Relaxed surfaces of SbZnNi (F-43m)

Miller indices refer to the conventional cell with roughly a = 5.9 Å. A slab's termination, or an adsorbate's site, needn't be the most stable one. Unless it was free, the lattice is the bulk crystal's, which may come from another functional.

A (111) slab (5 Ni, 5 Sb and 5 Zn atoms), relaxed in r2SCAN with the first 7 atoms held:
15
Lattice="4.159 0 0 -2.0795 3.6018 0 0 0 29.561" pbc="T T F"
Ni 0 0 11.385
Sb 0 2.401 12.234
Zn 0 0 13.932
Ni 0 2.401 14.78
Sb 2.079 1.201 15.629
Zn 0 2.401 17.327
Ni 2.079 1.201 18.176
Zn 0 2.401 7.453
Ni 2.079 1.201 8.114
Sb 0 0 8.789
Zn 2.079 1.201 10.65
Sb 0 0 19.038
Zn 2.079 1.201 20.777
Ni 0 0 21.571
Sb 0 2.401 22.378

A (110) slab (8 Ni, 8 Sb and 8 Zn atoms), relaxed in r2SCAN:
24
Lattice="4.159 0 0 0 5.8817 0 0 0 28.8364" pbc="T T F"
Sb 0 5.863 6.985
Ni 2.079 1.382 7.295
Zn 0 2.787 7.339
Sb 2.079 2.98 9.227
Ni 0 4.471 9.19
Zn 2.079 5.865 9.237
Sb 0 0.029 11.305
Ni 2.079 1.502 11.304
Zn 0 2.973 11.296
Zn 2.079 0.029 13.375
Sb 2.079 2.971 13.379
Ni 0 4.437 13.374
Sb 0 0.03 15.457
Ni 2.079 1.496 15.463
Zn 0 2.97 15.461
Zn 2.079 0.032 17.54
Sb 2.079 2.97 17.532
Ni 0 4.443 17.533
Sb 0 0.039 19.61
Ni 2.079 1.531 19.647
Zn 0 2.924 19.599
Ni 0 4.323 21.541
Zn 2.079 5.728 21.498
Sb 2.079 2.922 21.852

A (331) slab (10 Ni, 10 Sb and 10 Zn atoms), relaxed in r2SCAN with the first 12 atoms held:
30
Lattice="4.159 0 0 2.0795 9.0642 0 0 0 27.0988" pbc="T T F"
Zn 4.159 3.817 11.188
Ni 2.079 2.385 11.525
Sb 4.159 0.954 11.863
Zn 2.079 7.156 12.537
Ni 4.159 5.725 12.875
Sb 2.079 4.294 13.212
Zn 2.079 1.431 13.887
Ni 0 0 14.224
Sb 4.159 7.633 14.561
Zn 4.159 4.771 15.236
Ni 2.079 3.339 15.573
Sb 4.159 1.908 15.911
Zn 4.158 2.479 7.562
Sb 2.081 8.803 7.643
Ni 2.08 1.207 7.69
Zn 2.078 6.161 8.594
Ni 4.156 4.724 8.899
Sb 2.078 3.343 9.062
Zn 2.079 0.39 9.909
Ni 2.08 8.107 10.189
Sb 4.16 6.67 10.504
Zn 2.078 8.17 16.674
Ni 4.157 6.732 16.896
Sb 2.079 5.287 17.202
Zn 2.077 2.307 17.936
Ni 4.156 0.97 18.325
Sb 4.16 8.548 18.714
Zn 4.157 5.615 19.121
Ni 2.077 4.226 19.443
Sb 4.157 2.944 19.963

A (100) slab (10 Ni, 10 Sb and 10 Zn atoms), relaxed in r2SCAN:
30
Lattice="5.8817 0 0 0 5.8817 0 0 0 28.9841" pbc="T T F"
Ni 1.47 4.411 7.512
Sb 5.785 0.099 8.504
Sb 3.038 2.842 8.504
Zn 0.009 2.949 8.751
Zn 2.932 5.873 8.751
Ni 1.47 1.47 10.069
Ni 4.411 4.411 10.064
Zn 2.938 2.944 11.468
Zn 0.003 5.878 11.468
Sb 0.002 2.944 11.581
Sb 2.939 5.878 11.581
Ni 4.411 1.47 13.007
Ni 1.47 4.411 13.019
Zn 2.943 0 14.492
Sb 5.88 0 14.492
Sb 2.942 2.941 14.492
Zn 5.88 2.941 14.492
Ni 1.47 1.47 15.965
Ni 4.411 4.411 15.977
Sb 2.939 0.003 17.403
Sb 0.002 2.938 17.403
Zn 0.003 0.004 17.516
Zn 2.938 2.937 17.516
Ni 4.411 1.47 18.92
Ni 1.47 4.411 18.915
Zn 2.932 0.008 20.234
Zn 0.009 2.933 20.234
Sb 3.038 3.04 20.48
Sb 5.785 5.783 20.48
Ni 1.47 1.47 21.473
